Relaxed structures from a DFT study of Ta(NMe2)5 adsorbed on a free monolayer of WSe2

They can include metastable forms and reference structures, such as a clean host or a free molecule. Learned potentials proposed many of the starting structures, and made any amorphous part.

A slab (C10H30N5Se32TaW16), relaxed in r2SCAN+rVV10 with the first atom held:
94
Lattice="13.1999 0 0 -6.5999 11.4314 0 0 0 27" pbc="T T F"
Se 1.65 0.953 5
Se 4.948 0.953 5
Se 8.248 0.952 4.999
Se 11.548 0.954 4.999
Se -0.001 3.811 5.001
Se 3.298 3.811 5.004
Se 6.596 3.812 5.001
Se 9.897 3.811 5
Se -1.651 6.668 5
Se 1.646 6.667 5.003
Se 4.948 6.667 5.003
Se 8.245 6.668 5
Se -3.301 9.525 4.998
Se -0.005 9.525 5.002
Se 3.295 9.524 5
Se 6.593 9.525 4.998
W 0 1.905 6.665
W 3.299 1.905 6.666
W 6.6 1.906 6.663
W 9.897 1.906 6.664
W -1.653 4.763 6.665
W 1.647 4.762 6.668
W 4.948 4.763 6.669
W 8.247 4.763 6.665
W -3.303 7.619 6.663
W -0.004 7.621 6.667
W 3.296 7.619 6.665
W 6.596 7.623 6.667
W -4.954 10.476 6.659
W -1.654 10.479 6.666
W 1.645 10.479 6.665
W 4.944 10.48 6.663
Se 1.649 0.943 8.326
Se 4.953 0.957 8.327
Se 8.249 0.952 8.33
Se 11.549 0.955 8.327
Se -0.005 3.811 8.33
Se 3.297 3.808 8.334
Se 6.599 3.81 8.331
Se 9.898 3.81 8.33
Se -1.655 6.667 8.331
Se 1.647 6.668 8.332
Se 4.947 6.67 8.334
Se 8.248 6.667 8.329
Se -3.306 9.522 8.325
Se -0.005 9.527 8.333
Se 3.293 9.523 8.326
Se 6.594 9.534 8.327
H 4.333 10.88 10.73
H -2.654 11.034 10.745
H -0.054 1.712 10.9
H 1.461 2.633 10.906
H 6.795 7.859 10.906
H -4.882 8.767 10.914
H 3.01 1.006 11.284
H 5.248 9.473 11.292
C 0.618 2.293 11.533
C 7.636 8.19 11.54
C 3.576 0.143 11.629
C 4.685 10.342 11.622
H 10.98 1.486 11.849
H 0.088 3.204 11.854
H 8.157 7.274 11.864
H -2.721 8.996 11.861
H 4.466 0.499 12.17
H 3.783 9.999 12.152
N -3.835 10.706 12.459
N 5.492 11.21 12.458
N 1.069 1.514 12.657
N 7.185 8.971 12.663
C 11.309 0.967 12.762
C -3.053 9.519 12.771
H 2.844 2.656 12.894
H 5.403 7.838 12.898
Ta -5.772 10.959 13.059
H 10.398 0.688 13.312
H -2.143 9.801 13.322
H 11.879 1.67 13.369
H -3.624 8.819 13.38
C 1.979 2.297 13.472
C 6.269 8.193 13.477
H 1.472 3.186 13.876
H 6.771 7.302 13.883
H 2.358 1.712 14.311
H 5.891 8.781 14.314
N -5.769 10.96 15.034
H 12.009 0.07 15.225
H -3.746 10.424 15.22
C -4.613 10.632 15.845
C 6.276 11.282 15.848
H 2.243 0.032 16.517
H -0.126 0.724 16.485
H -4.807 9.75 16.471
H 6.016 10.443 16.51

A slab (C10H30N5Se32TaW16), relaxed in r2SCAN+rVV10 with the first atom held:
94
Lattice="13.1999 0 0 -6.5999 11.4314 0 0 0 27" pbc="T T F"
Se 1.65 0.953 5
Se 4.949 0.955 4.995
Se 8.251 0.952 4.994
Se 11.55 0.952 4.997
Se 0.001 3.813 4.999
Se 3.301 3.816 5.001
Se 6.6 3.818 4.998
Se 9.902 3.816 4.996
Se -1.65 6.673 5.003
Se 1.65 6.672 5.003
Se 4.951 6.67 5.006
Se 8.251 6.676 5.004
Se -3.3 9.528 5.004
Se -0.001 9.528 5.002
Se 3.3 9.525 5.002
Se 6.602 9.527 5.004
W -0.001 1.906 6.663
W 3.3 1.909 6.661
W 6.603 1.909 6.656
W 9.898 1.908 6.658
W -1.649 4.765 6.664
W 1.649 4.766 6.666
W 4.95 4.764 6.669
W 8.253 4.768 6.662
W -3.299 7.625 6.67
W 0 7.624 6.668
W 3.301 7.622 6.669
W 6.601 7.623 6.671
W -4.949 10.481 6.668
W -1.649 10.483 6.665
W 1.65 10.481 6.665
W 4.95 10.48 6.665
Se 1.652 0.958 8.328
Se 4.955 0.962 8.32
Se 8.25 0.957 8.325
Se 11.543 0.956 8.323
Se -0.001 3.809 8.326
Se 3.296 3.81 8.332
Se 6.608 3.81 8.324
Se 9.901 3.811 8.327
Se -1.648 6.669 8.334
Se 1.649 6.672 8.332
Se 4.95 6.668 8.337
Se 8.252 6.669 8.334
Se -3.298 9.532 8.336
Se 0 9.531 8.332
Se 3.3 9.53 8.332
Se 6.6 9.531 8.335
H -0.061 1.308 10.681
H 5.005 4.272 10.738
H 1.996 5.043 11.031
H 3 0.422 11.079
H 0.226 5.085 11.1
H 4.764 0.392 11.244
H 5.008 2.614 11.357
H -0.126 2.932 11.386
C -0.124 1.872 11.625
C 5.036 3.661 11.653
C 1.147 5.222 11.691
C 3.814 0.27 11.789
H -5.651 10.949 11.812
H 3.986 6.019 11.873
H 1.162 6.282 11.994
H 12.107 1.608 12.076
H 6.006 3.868 12.13
H -2.816 10.654 12.128
N 0.978 1.527 12.502
N 3.932 3.998 12.529
C 0.918 0.095 12.749
N 1.187 4.337 12.831
C 3.994 5.426 12.801
N 3.717 1.195 12.893
H -0.924 4.291 13.069
H 5.817 1.3 13.193
Ta 2.445 2.766 13.193
H 6.571 11.27 13.246
H 4.93 5.67 13.324
H 3.157 5.749 13.416
H -4.857 11.197 13.378
C -0.008 4.511 13.638
C 4.891 1.072 13.741
H -0.091 5.551 13.989
H 4.988 0.045 14.124
H 0.012 3.856 14.509
H 4.83 1.75 14.594
N 2.402 2.774 15.165
H 1.476 0.896 15.324
H 3.328 4.649 15.363
C 1.875 1.685 15.96
C 2.903 3.86 15.982
H 2.657 1.248 16.598
H 1.066 2.033 16.618
H 2.101 4.297 16.593
H 3.688 3.507 16.666

A slab (C10H30N5Se32TaW16), relaxed in r2SCAN+rVV10 with the first atom held:
94
Lattice="13.1999 0 0 -6.5999 11.4314 0 0 0 27" pbc="T T F"
Se 1.65 0.953 5
Se 4.95 0.954 4.996
Se 8.25 0.954 4.995
Se 11.551 0.954 4.994
Se -0.001 3.813 4.998
Se 3.299 3.812 4.998
Se 6.601 3.813 4.999
Se 9.899 3.814 4.999
Se -1.651 6.669 5
Se 1.65 6.67 4.997
Se 4.952 6.669 4.999
Se 8.25 6.669 5.001
Se -3.303 9.527 5.001
Se 0 9.526 4.996
Se 3.3 9.527 4.995
Se 6.604 9.527 5
W 0.001 1.907 6.661
W 3.3 1.907 6.662
W 6.601 1.907 6.66
W 9.899 1.907 6.659
W -1.651 4.764 6.664
W 1.648 4.766 6.662
W 4.95 4.764 6.663
W 8.25 4.764 6.666
W -3.3 7.622 6.665
W 0 7.623 6.662
W 3.301 7.623 6.66
W 6.6 7.622 6.665
W -4.95 10.482 6.669
W -1.649 10.479 6.66
W 1.65 10.48 6.66
W 4.95 10.479 6.659
Se 1.65 0.961 8.333
Se 4.954 0.951 8.322
Se 8.251 0.954 8.326
Se 11.548 0.952 8.318
Se -0.001 3.81 8.328
Se 3.297 3.812 8.324
Se 6.598 3.809 8.329
Se 9.901 3.809 8.33
Se -1.648 6.669 8.33
Se 1.651 6.673 8.325
Se 4.948 6.669 8.329
Se 8.25 6.669 8.331
Se -3.297 9.528 8.329
Se 0 9.528 8.326
Se 3.301 9.528 8.325
Se 6.596 9.527 8.33
H 1.267 4.976 10.723
H -4.837 10.522 10.699
H 3.762 1.57 10.951
H 4.548 3.156 11.033
H -0.801 2.488 11.134
H 11.659 0.888 11.319
H 2.777 4.357 11.409
H -6.301 11.205 11.418
C 4.31 2.245 11.609
C 1.81 4.781 11.662
C -5.342 10.749 11.651
H -2.741 10.753 11.703
H 5.276 1.776 11.857
C 11.935 1.811 11.854
H -0.784 4.75 11.87
H 1.968 5.761 12.137
H -5.522 9.782 12.144
H 10.99 2.265 12.194
N 2.077 0.187 12.475
N 1.05 3.897 12.524
C -3.235 10.969 12.663
N 3.535 2.543 12.788
C -0.229 4.534 12.796
N -0.372 1.536 12.954
H 4.386 4.47 13.059
Ta 1.594 2.042 13.185
H -3.37 10.004 13.172
H 4.036 0.154 13.258
H -0.069 5.498 13.3
H 5.454 11.019 13.297
H -0.856 3.909 13.43
C 4.223 3.527 13.604
C 12.24 0.535 13.827
H 5.214 3.158 13.906
H 11.271 0.88 14.218
H 3.651 3.755 14.504
H 12.894 0.322 14.673
N 1.678 2.048 15.153
H 3.031 0.447 15.278
H 0.338 3.647 15.379
C 2.495 1.137 15.929
C 0.926 2.962 15.988
H 3.234 1.685 16.531
H 1.878 0.545 16.619
H 1.597 3.559 16.621
H 0.24 2.417 16.652
